Relaxed structures from a DFT study of an O vacancy holding one H in amorphous In-Ga-Zn oxide (In:Ga:Zn = 10:1:1)

They can include metastable forms and reference structures, such as a clean host or a free molecule. Learned potentials proposed many of the starting structures, and made any amorphous part.

A periodic cell (Ga6HIn60O104Zn6, charge +1), relaxed in HSE06:
177
Lattice="13.4252 0 0 0 13.4252 0 0 0 13.4252" pbc="T T T"
O 6.972 5.847 0.009
O 6.383 10.494 0.112
O 11.409 12.505 0.169
O 5.879 0.297 0.329
In 10.453 3.369 0.285
O 12.424 3.951 0.344
In 0.457 2.422 0.433
O 1.052 6.341 0.537
In 9.057 6.09 0.645
O 1.927 0.451 0.666
O 2.974 9.324 0.8
O 9.952 1.47 0.873
O 11.04 6.898 0.888
In 2.961 7.212 0.987
In 3.93 13.189 1.183
In 6.205 2.209 1.337
O 4.041 5.402 1.346
In 7.136 12.337 1.255
In 3.136 3.619 1.402
O 0.931 11.146 1.432
O 4.192 1.915 1.702
In 13.149 5.328 1.667
In 12.342 10.626 1.705
O 9.329 4.4 1.838
In 11.264 0.319 1.949
In 5.994 6.019 1.878
O 10.403 9.683 1.855
O 13.091 1.347 2.062
O 1.186 3.71 2.082
O 4.927 7.788 2.146
In 5.561 9.769 2.093
O 5.427 11.898 2.374
O 6.224 4.02 2.542
In 0.982 13.11 2.557
In 11.304 7.823 2.702
In 2.246 10.001 2.72
O 8.596 12.254 2.668
O 7.538 1.708 2.833
O 2.851 12.187 2.82
O 2.235 7.703 2.953
O 12.872 9.056 3.009
O 7.421 9.271 3.022
O 12.391 12.284 2.961
In 8.168 3.672 3.395
O 12.646 6.309 3.36
In 9.117 10.373 3.426
Ga 7.713 7.467 3.537
In 0.401 2.671 3.763
O 11.959 3.548 3.822
O 4.238 9.832 3.787
O 10.58 0.675 3.95
O 1.745 1.153 3.947
O 9.638 7.76 3.953
In 8.527 0.432 4.059
Zn 5.258 3.956 4.258
In 3.876 7.783 4.281
In 0.632 7.873 4.339
In 4.137 11.973 4.444
O 1.559 9.709 4.662
O 4.581 5.82 4.773
H 9.907 7.413 4.84
O 3.651 3.274 4.925
O 4.653 0.587 5.017
Zn 10.921 2.412 4.979
O 0.946 4.275 4.999
O 10.178 11.176 4.974
In 11.624 12.613 5.032
O 8.966 2.66 5.093
Ga 3.086 1.541 5.176
O 6.939 4.409 5.21
In 12.496 5.112 5.167
O 7.313 7.432 5.349
O 0.122 12.456 5.469
In 2.713 5.032 5.627
O 2.281 7.124 5.683
O 13.003 6.988 5.891
O 5.492 11.535 5.941
O 8 13.152 5.871
O 8.019 9.929 5.973
O 2.776 12.023 6.112
O 12.258 1.476 6.168
In 6.041 9.609 6.247
In 6.011 6.166 6.344
O 4.698 8.079 6.313
In 1.057 10.776 6.332
In 6.113 0.261 6.48
Ga 7.898 3.402 6.451
O 11.17 4.25 6.521
O 10.384 7.191 6.485
O 2.084 1.596 6.742
In 9.062 11.488 6.806
In 8.691 8.237 6.935
O 12.698 9.672 6.926
In 0.467 0.349 7.038
Ga 12.026 8.012 7.045
O 6.811 2.166 7.302
In 2.815 7.913 7.529
O 10.827 12.388 7.526
O 8.557 4.688 7.589
O 2.748 5.104 7.716
In 3.91 11.389 7.706
In 12.028 2.808 7.779
O 0.195 4.141 7.88
In 10.449 5.602 7.939
O 2.343 9.882 7.94
O 7.05 7.491 8.016
In 1.927 3.043 8.237
O 5.721 4.948 8.152
O 9.907 9.497 8.161
Zn 11.982 10.968 8.191
O 0.375 12.008 8.155
O 5.225 13.033 8.219
O 5.645 10.162 8.338
O 12.206 7.037 8.648
O 8.272 12.075 8.682
O 0.172 1.632 8.869
O 10.674 1.762 9.001
O 3.741 2.418 8.973
In 0.555 5.718 9.037
In 5.885 2.884 9.055
In 7.56 5.722 9.152
O 4.135 7.416 9.183
Zn 6.469 11.818 9.198
In 9.806 13.297 9.196
O 1.478 7.548 9.292
In 3.996 5.322 9.407
O 10.995 4.339 9.595
O 9.435 6.665 9.588
In 5.95 8.511 9.6
O 3.138 12.004 9.598
In 3.992 0.445 9.747
In 1.303 11.082 9.754
O 12.611 10.275 9.998
In 9.688 8.807 10.058
O 7.625 3.824 10.2
O 2.085 4.548 10.25
O 5.799 1.275 10.339
In 9.516 2.955 10.377
In 13.129 8.27 10.406
In 12.367 1.389 10.528
O 7.667 9.086 10.732
O 11.265 12.997 10.75
O 8.747 0.945 10.836
O 6.431 6.501 10.752
O 4.81 4.045 10.858
In 3.051 8.179 10.854
O 13.212 6.098 11.046
In 11.047 5.84 11.055
O 1.479 9.447 11.247
O 4.736 9.354 11.225
O 6.272 11.872 11.16
Zn 3.162 2.991 11.272
O 11.194 7.917 11.29
O 2.954 1.075 11.401
O 9.966 10.32 11.68
O 0.829 12.026 11.736
O 10.904 2.296 11.823
In 12.025 11.351 11.83
In 6.904 0.692 11.9
In 6.515 4.474 11.943
In 7.954 10.769 11.995
O 0.188 1.358 12.122
Zn 7.313 7.509 12.096
In 1.478 5.411 12.163
O 3.1 6.732 12.249
Ga 5.016 10.898 12.188
Ga 1.63 0.199 12.269
O 9.746 4.905 12.393
In 10.066 0.338 12.505
O 6.974 2.686 12.908
O 2.144 3.529 12.937
O 3.605 11.792 12.932
O 8.299 12.641 12.924
In 1.796 10.569 13.043
In 10.622 8.777 13.204
O 12.461 9.804 13.166
O 8.694 7.996 13.263

A periodic cell (Ga6HIn60O104Zn6, charge +1), relaxed in r2SCAN:
177
Lattice="13.4252 0 0 0 13.4252 0 0 0 13.4252" pbc="T T T"
O 6.365 10.517 0.093
In 10.439 3.279 0.226
O 11.479 12.452 0.155
O 5.899 0.282 0.317
O 12.401 3.878 0.364
In 9.14 6.051 0.496
In 0.465 2.355 0.566
O 1.877 0.383 0.734
O 0.706 6.24 0.671
O 9.893 1.407 0.833
O 3.21 9.257 0.924
O 10.986 6.932 1.002
In 2.5 7.19 1.04
In 6.176 2.249 1.236
In 3.923 13.224 1.208
In 5.655 6.091 1.322
In 7.145 12.309 1.306
O 0.964 11.016 1.444
O 4.186 1.937 1.689
O 3.715 5.561 1.67
O 10.394 9.766 1.702
In 12.351 10.587 1.66
O 9.383 4.435 1.821
In 3.029 3.618 1.901
In 12.86 5.16 1.922
In 5.413 9.755 1.918
In 11.134 0.231 1.981
O 12.988 1.29 2.16
O 1.017 3.652 2.271
O 6.175 4.248 2.344
O 5.335 11.972 2.365
O 8.802 12.491 2.538
O 5.993 7.669 2.605
In 0.9 13.059 2.659
O 7.422 1.817 2.818
In 2.245 9.996 2.798
In 11.084 7.894 2.855
O 2.781 12.138 2.9
O 2.152 7.75 3.036
O 7.288 9.954 2.999
O 12.315 12.23 2.962
O 12.706 9.139 3.194
In 8.073 3.78 3.276
In 9.263 10.539 3.32
O 12.505 6.439 3.502
Ga 7.457 8.209 3.612
O 11.906 3.755 3.702
O 4.263 9.742 3.704
O 1.766 1.162 3.894
O 9.301 8.253 3.853
In 8.52 0.582 4.029
O 10.593 0.825 4.013
In 0.224 2.557 3.977
Zn 5.225 4.299 4.065
O 3.519 3.437 4.286
In 4.166 11.996 4.423
In 0.48 7.94 4.483
In 3.712 7.87 4.525
Zn 10.811 2.641 4.843
O 1.735 9.621 4.796
O 4.687 0.641 4.919
Ga 3.189 1.705 4.93
O 4.456 5.89 4.938
O 10.213 11.359 4.928
O 8.855 2.731 4.987
O 0.812 4.25 5.109
O 6.879 4.564 5.114
In 11.714 12.781 5.115
In 12.402 5.224 5.269
O 7.042 7.682 5.318
O 0.252 12.361 5.296
In 2.599 5.003 5.655
O 12.624 1.456 5.837
O 2.161 7.095 5.793
O 7.934 13.191 5.798
O 5.403 11.475 5.974
O 12.995 7.015 6.12
O 8.07 9.949 6.114
O 2.735 12.197 6.246
Ga 7.792 3.471 6.338
In 5.941 6.242 6.428
In 6.09 9.567 6.377
In 1.071 10.717 6.386
In 6.058 0.286 6.464
O 11.153 3.986 6.456
O 10.44 6.915 6.463
O 4.584 8.14 6.491
O 2.275 1.858 6.554
In 8.817 8.115 6.629
In 9.079 11.608 6.686
In 0.994 0.231 6.792
O 12.746 9.63 6.93
O 6.735 2.21 7.176
Ga 11.873 8.039 7.249
O 10.915 12.405 7.432
O 8.49 4.702 7.49
In 12.229 2.572 7.599
In 2.743 7.856 7.665
O 2.757 5.074 7.76
In 3.939 11.382 7.767
O 0.191 4.086 7.925
In 10.437 5.405 7.911
O 7.114 7.486 7.935
O 10.252 9.142 8.042
O 2.363 9.884 8.017
Zn 12.062 10.979 8.148
O 0.441 12.036 8.095
O 5.71 4.938 8.198
O 5.297 13.021 8.248
In 1.969 3.016 8.325
O 5.667 10.158 8.411
O 8.392 11.968 8.66
O 0.365 1.51 8.768
O 12.211 6.985 8.796
O 10.845 1.672 8.922
O 3.821 2.361 8.936
In 5.92 2.855 9.007
In 0.523 5.662 9.104
In 7.575 5.73 9.137
Zn 6.572 11.789 9.18
In 9.924 13.218 9.185
O 4.148 7.343 9.281
O 1.492 7.488 9.411
In 3.988 5.239 9.498
O 11.036 4.25 9.564
O 9.462 6.56 9.578
In 5.981 8.452 9.623
O 3.182 12.02 9.665
In 4.073 0.45 9.834
In 1.338 11.075 9.757
In 9.688 8.705 9.989
O 12.698 10.259 9.964
O 7.702 3.75 10.077
O 5.903 1.28 10.339
In 9.605 2.858 10.316
O 2.083 4.429 10.348
In 12.507 1.348 10.469
In 13.144 8.242 10.51
O 7.706 9.11 10.642
O 11.392 12.947 10.712
O 8.826 0.853 10.764
O 6.469 6.481 10.778
O 4.827 3.993 10.97
In 11.05 5.801 10.977
In 3.078 8.087 10.969
O 13.193 6.016 11.113
O 6.305 11.879 11.131
O 4.737 9.344 11.229
O 11.18 7.873 11.312
O 1.53 9.419 11.325
O 3.076 1.073 11.541
Zn 3.193 3.003 11.546
O 10.023 10.296 11.61
O 10.979 2.199 11.782
In 6.681 4.341 11.842
In 12.09 11.291 11.818
O 0.882 12.021 11.755
In 6.983 0.6 11.895
In 7.999 10.706 11.979
O 0.292 1.428 12.108
Ga 5.035 10.917 12.138
Ga 1.669 0.199 12.303
O 9.77 4.798 12.306
In 1.293 5.246 12.332
O 2.861 6.676 12.405
Zn 6.927 7.534 12.37
In 10.134 0.259 12.467
O 7.156 2.589 12.868
O 8.342 12.57 12.924
O 3.634 11.776 12.957
O 12.522 9.708 13.124
In 1.892 10.548 13.071
O 2.183 3.517 13.194
O 8.627 7.961 13.186
In 10.597 8.756 13.186
O 7.134 5.585 13.409
H 5.538 7.616 13.393

A periodic cell (Ga6HIn60O104Zn6, charge +1), relaxed in HSE06:
177
Lattice="13.4252 0 0 0 13.4252 0 0 0 13.4252" pbc="T T T"
H 5.444 7.627 0.07
O 11.457 12.532 0.105
In 10.449 3.329 0.238
O 6.416 10.523 0.162
O 5.844 0.292 0.307
O 12.43 3.69 0.503
In 9.112 6.11 0.451
In 0.511 2.183 0.639
O 1.924 0.413 0.673
O 0.692 6.047 0.674
O 2.743 9.152 0.747
O 9.934 1.452 0.855
O 10.928 7.017 0.913
In 2.403 7.114 1.002
In 6.146 2.245 1.247
In 3.882 13.179 1.207
In 7.162 12.423 1.285
In 5.688 6.115 1.41
O 0.925 11.142 1.524
In 3.066 3.634 1.632
O 3.741 5.563 1.599
O 10.412 9.783 1.647
O 4.183 1.944 1.74
In 12.359 10.583 1.653
O 9.356 4.502 1.809
In 11.17 0.255 1.972
In 12.978 4.963 2.013
In 5.752 9.792 2.079
O 13.089 1.148 2.301
O 1.145 3.497 2.288
O 6.153 4.245 2.371
O 5.415 11.986 2.404
O 6.413 7.684 2.496
O 8.803 12.509 2.517
In 2.279 9.941 2.675
O 7.451 1.829 2.772
In 11.149 7.829 2.789
O 2.829 12.114 2.894
O 2.158 7.641 3.031
O 12.113 12.154 2.979
In 0.857 12.902 2.954
O 12.756 9.071 3.097
In 8.06 3.802 3.248
O 7.41 9.985 3.313
In 9.392 10.582 3.286
O 12.519 6.35 3.451
O 4.273 9.607 3.503
O 12.016 3.676 3.72
Ga 7.666 8.185 3.741
O 9.482 8.295 3.87
In 8.53 0.596 3.992
O 10.592 0.854 4.035
In 0.325 2.496 4.033
O 1.802 1.06 4.118
Zn 5.213 4.289 4.099
In 0.498 7.894 4.407
In 4.21 12.016 4.399
O 3.619 3.415 4.618
In 3.636 7.896 4.56
O 1.781 9.582 4.701
Zn 10.788 2.676 4.816
O 4.472 5.95 4.897
O 4.723 0.61 4.988
O 8.835 2.782 4.956
O 10.158 11.403 4.966
Ga 3.246 1.692 5.086
O 0.885 4.25 5.069
O 6.883 4.601 5.125
O 0.239 12.292 5.098
In 11.673 12.785 5.14
In 12.478 5.175 5.273
O 7.148 7.672 5.406
In 2.648 5.013 5.702
O 7.896 13.227 5.742
O 12.69 1.359 5.9
O 2.146 7.091 5.852
O 5.346 11.366 5.947
O 12.944 7.025 6.012
O 2.71 12.147 6.151
Ga 7.786 3.501 6.332
In 1.065 10.658 6.297
O 11.187 3.957 6.431
In 5.949 6.255 6.41
In 6.106 9.531 6.447
O 8.069 9.946 6.366
In 6.095 0.333 6.515
O 10.412 6.93 6.539
O 4.59 8.129 6.484
In 1.03 0.157 6.627
O 2.301 1.762 6.701
In 9.013 11.685 6.685
In 8.829 8.139 6.84
O 12.733 9.626 6.848
O 6.741 2.249 7.198
Ga 11.887 8.029 7.21
O 10.871 12.424 7.422
O 8.486 4.689 7.526
In 12.248 2.534 7.612
In 2.761 7.865 7.7
In 3.91 11.374 7.701
O 2.747 5.068 7.787
O 0.183 4.101 7.863
In 10.425 5.37 7.886
O 2.331 9.884 7.943
O 0.413 12.031 7.937
O 7.083 7.498 7.992
O 10.332 9.175 8.115
Zn 11.995 10.943 8.081
O 5.711 4.978 8.204
O 5.278 12.984 8.209
In 1.931 3.003 8.376
O 5.59 10.147 8.448
O 8.309 12.145 8.617
O 12.266 7.017 8.759
O 0.301 1.605 8.901
O 10.78 1.723 8.893
O 3.821 2.41 8.961
In 5.909 2.903 9.019
In 0.516 5.648 9.083
In 7.571 5.758 9.164
Zn 6.538 11.743 9.219
In 9.896 13.279 9.176
O 4.131 7.369 9.331
O 1.497 7.455 9.397
In 3.967 5.268 9.488
O 3.096 12.081 9.533
O 10.999 4.29 9.56
O 9.46 6.604 9.568
In 4.059 0.459 9.748
In 5.976 8.469 9.679
In 1.285 11.123 9.666
O 12.675 10.321 9.916
In 9.695 8.737 10.028
O 7.684 3.797 10.114
O 5.893 1.27 10.281
In 9.58 2.889 10.295
O 2.057 4.391 10.313
In 13.157 8.284 10.395
In 12.465 1.407 10.533
O 7.731 9.293 10.502
O 11.342 13.006 10.698
O 8.798 0.909 10.786
O 6.485 6.546 10.8
O 4.823 4.038 10.948
In 11.042 5.848 10.953
In 3.054 8.111 11.022
O 13.167 5.97 11.071
O 1.503 9.457 11.198
O 6.249 11.862 11.185
O 11.235 7.921 11.283
O 4.763 9.295 11.328
Zn 3.192 2.979 11.449
O 3.065 1.052 11.451
O 10.025 10.326 11.653
O 0.858 12.047 11.693
O 10.936 2.258 11.776
In 12.054 11.358 11.785
In 6.93 0.62 11.866
In 6.642 4.367 11.859
In 7.99 10.721 11.997
O 0.266 1.396 12.148
Ga 5.012 10.884 12.229
Ga 1.68 0.202 12.262
O 9.819 4.85 12.327
In 1.248 5.184 12.27
O 2.777 6.629 12.355
In 10.095 0.321 12.473
Zn 6.836 7.522 12.457
O 7.05 2.599 12.862
O 8.306 12.619 12.895
O 8.614 7.996 13.047
In 1.672 10.552 13.033
O 3.578 11.683 13.027
O 2.172 3.471 13.111
O 12.586 9.807 13.094
In 10.614 8.797 13.15
O 7.104 5.602 13.42
